Relaxed surfaces of Zr10Ga3Bi3 (P-62m)

Miller indices refer to the conventional cell with roughly a = 8.4 Å, c = 5.8 Å. A slab's termination, or an adsorbate's site, needn't be the most stable one. Unless it was free, the lattice is the bulk crystal's, which may come from another functional.

A (0001) slab (6 Bi, 6 Ga and 20 Zr atoms), relaxed in r2SCAN with the first 16 atoms held:
32
Lattice="8.4057 0 0 -4.2029 7.2796 0 0 0 25.0136" pbc="T T F"
Zr 4.203 2.427 10.249
Zr 0 4.853 10.249
Bi 3.343 0 11.754
Zr 6.37 0 11.754
Zr 1.018 1.763 11.754
Bi -1.672 2.895 11.754
Bi 2.531 4.384 11.754
Zr -3.185 5.517 11.754
Zr 4.203 2.427 13.259
Zr 0 4.853 13.259
Zr 2.12 0 14.634
Ga 5.172 0 14.634
Zr -1.06 1.836 14.634
Ga 1.617 2.8 14.634
Ga -2.586 4.479 14.634
Zr 3.143 5.444 14.634
Zr 4.203 2.427 7.565
Zr 0 4.853 7.565
Ga 5.116 0 8.759
Ga 1.645 2.849 8.759
Ga -2.558 4.431 8.759
Zr 2.099 0 9.008
Zr -1.049 1.818 9.008
Zr 3.153 5.462 9.008
Zr 4.203 2.427 16.158
Zr 0 4.853 16.158
Zr 6.475 0 17.16
Zr 0.965 1.672 17.16
Zr -3.238 5.608 17.16
Bi 3.33 0 17.745
Bi -1.665 2.884 17.745
Bi 2.538 4.395 17.745

A (10-10) slab (6 Bi, 6 Ga and 20 Zr atoms), relaxed in r2SCAN:
32
Lattice="5.7594 0 0 0 8.4057 0 0 0 28.0705" pbc="T T F"
Bi 2.88 5.802 7.227
Ga 0 2.479 7.749
Zr 1.391 8.385 8.005
Zr 4.368 8.385 8.005
Zr 2.88 3.208 8.602
Zr 0 5.225 8.738
Zr 2.88 6.236 10.292
Bi 2.88 0.893 10.4
Ga 0 7.444 10.412
Zr 0 2.105 10.477
Zr 2.88 3.202 12.176
Zr 0 5.267 12.221
Zr 1.377 0.046 12.837
Zr 4.383 0.046 12.837
Ga 0 2.617 13.221
Bi 2.88 5.907 13.229
Bi 2.88 1.704 14.842
Ga 0 6.82 14.849
Zr 1.377 4.249 15.233
Zr 4.383 4.249 15.233
Zr 0 1.064 15.85
Zr 2.88 7.405 15.895
Zr 0 6.308 17.593
Ga 0 3.241 17.659
Bi 2.88 5.096 17.671
Zr 2.88 2.033 17.779
Zr 0 1.022 19.333
Zr 2.88 7.411 19.469
Zr 1.391 4.182 20.066
Zr 4.368 4.182 20.066
Ga 0 6.682 20.321
Bi 2.88 1.599 20.844

A (10-12) slab (12 Bi, 12 Ga and 40 Zr atoms), relaxed in r2SCAN with the first 28 atoms held:
64
Lattice="8.4057 0 0 0 15.6569 0 0 0 25.1635" pbc="T T F"
Zr 1.018 4.817 10.595
Zr 3.143 12.713 10.568
Zr 4.203 0.368 10.736
Zr 0 8.244 10.857
Bi 3.343 3.178 11.243
Zr 6.37 3.178 11.243
Ga 0.97 11.006 11.243
Zr 6.322 11.006 11.243
Zr 0 13.768 11.628
Zr 4.203 5.988 11.75
Zr 1.018 1.539 11.891
Zr 3.143 9.299 11.918
Bi 6.734 0.485 12.308
Ga 5.819 8.403 12.273
Ga 1.617 6.841 12.891
Bi 2.531 14.758 12.856
Zr 7.346 5.944 13.245
Zr 5.22 13.705 13.272
Zr 0 9.256 13.414
Zr 4.203 1.475 13.535
Zr 2.12 4.237 13.921
Ga 5.172 4.237 13.921
Zr 2.168 12.066 13.921
Bi 7.546 12.066 13.921
Zr 4.203 6.999 14.306
Zr 0 14.876 14.428
Zr 7.346 2.53 14.596
Zr 5.22 10.427 14.569
Bi 2.593 12.491 7.298
Ga 1.557 4.525 7.674
Bi 7.555 9.808 8.008
Zr 0.059 6.923 8.12
Zr 4.17 14.855 8.198
Zr 7.55 3.453 8.378
Ga 5.183 1.911 8.455
Zr 5.064 11.395 8.506
Zr 2.087 2.078 8.762
Zr 4.234 4.53 8.779
Zr 2.118 10.058 8.858
Zr 0.037 12.658 8.981
Bi 2.678 7.173 9.322
Zr 7.342 0.295 9.371
Zr 5.278 8.507 9.528
Ga 1.615 15.092 9.58
Bi 6.66 5.852 10.07
Ga 5.853 13.595 10.123
Ga 1.651 1.649 15.041
Bi 2.457 9.391 15.093
Ga 5.818 0.151 15.584
Zr 1.075 6.736 15.636
Bi 6.881 8.071 15.842
Zr 3.139 14.948 15.792
Zr 4.24 2.585 16.182
Zr 6.321 5.186 16.305
Zr 0.031 10.713 16.384
Zr 6.29 13.165 16.402
Zr 0.862 3.848 16.658
Ga 0.98 13.332 16.708
Zr 3.348 11.79 16.785
Zr 8.373 0.388 16.966
Zr 4.262 8.32 17.044
Bi 3.352 5.436 17.156
Ga 5.76 10.718 17.489
Bi 6.796 2.752 17.865

A (11-22) slab (15 Bi, 15 Ga and 50 Zr atoms), relaxed in r2SCAN with the first 22 atoms held:
80
Lattice="10.1895 0 0 0 14.5591 0 0 0 25.844" pbc="T T F"
Zr 0.663 5.444 11.104
Zr 0.663 9.115 11.104
Bi 5.592 7.28 11.217
Ga 9.178 0 12.251
Zr 4.044 1.763 12.278
Zr 4.044 12.797 12.278
Ga 8.644 4.479 12.617
Ga 8.644 10.08 12.617
Zr 0.565 2.427 12.837
Zr 0.565 12.133 12.837
Zr 5.734 4.853 12.945
Zr 3.095 7.28 12.928
Zr 8.229 7.28 12.901
Zr 5.734 9.706 12.945
Bi 2.795 4.384 13.134
Bi 2.795 10.175 13.134
Zr 7.385 1.836 13.48
Zr 7.385 12.723 13.48
Bi 2.125 0 13.593
Ga 5.711 7.28 14.627
Zr 0.576 5.517 14.654
Zr 0.576 9.042 14.654
Ga 5.903 0 7.7
Zr 1.073 1.758 7.94
Bi 9.595 4.399 7.889
Ga 5.167 4.473 7.906
Ga 5.167 10.086 7.906
Bi 9.595 10.16 7.889
Zr 1.073 12.801 7.94
Zr 7.177 2.593 8.011
Zr 7.177 11.966 8.011
Zr 2.372 4.791 8.22
Zr 2.372 9.769 8.22
Bi 8.831 0 8.344
Zr 4.907 7.28 8.322
Zr 9.965 7.28 8.728
Zr 4.103 1.816 8.861
Zr 4.103 12.743 8.861
Ga 2.427 7.28 9.769
Zr 7.563 5.509 9.88
Zr 7.563 9.05 9.88
Ga 1.939 2.841 10.342
Ga 1.939 11.718 10.342
Zr 9.239 2.376 10.406
Zr 9.239 12.183 10.406
Zr 1.523 0 10.462
Zr 4.017 4.866 10.485
Zr 4.017 9.693 10.485
Zr 6.544 0 10.579
Bi 6.295 2.906 10.789
Bi 6.295 11.654 10.789
Ga 5.21 2.784 15.017
Ga 5.21 11.775 15.017
Zr 4.89 0 15.309
Zr 9.797 0 15.337
Zr 7.275 4.908 15.304
Zr 7.275 9.651 15.304
Zr 2.311 2.391 15.353
Bi 9.505 2.928 15.398
Bi 9.505 11.631 15.398
Zr 2.311 12.168 15.353
Zr 4.002 5.369 15.854
Zr 4.002 9.19 15.854
Bi 8.96 7.28 16.325
Ga 2.305 0 17.007
Zr 7.319 1.84 16.983
Zr 1.748 7.28 16.991
Zr 7.319 12.719 16.983
Ga 1.743 4.391 17.396
Zr 6.134 7.28 17.361
Ga 1.743 10.168 17.396
Zr 3.955 2.335 17.648
Zr 3.955 12.225 17.648
Zr 9.107 4.649 17.741
Zr 9.107 9.91 17.741
Zr 0.429 1.859 17.91
Zr 0.429 12.7 17.91
Bi 6.087 4.438 18.238
Bi 6.087 10.121 18.238
Bi 5.615 0 18.528
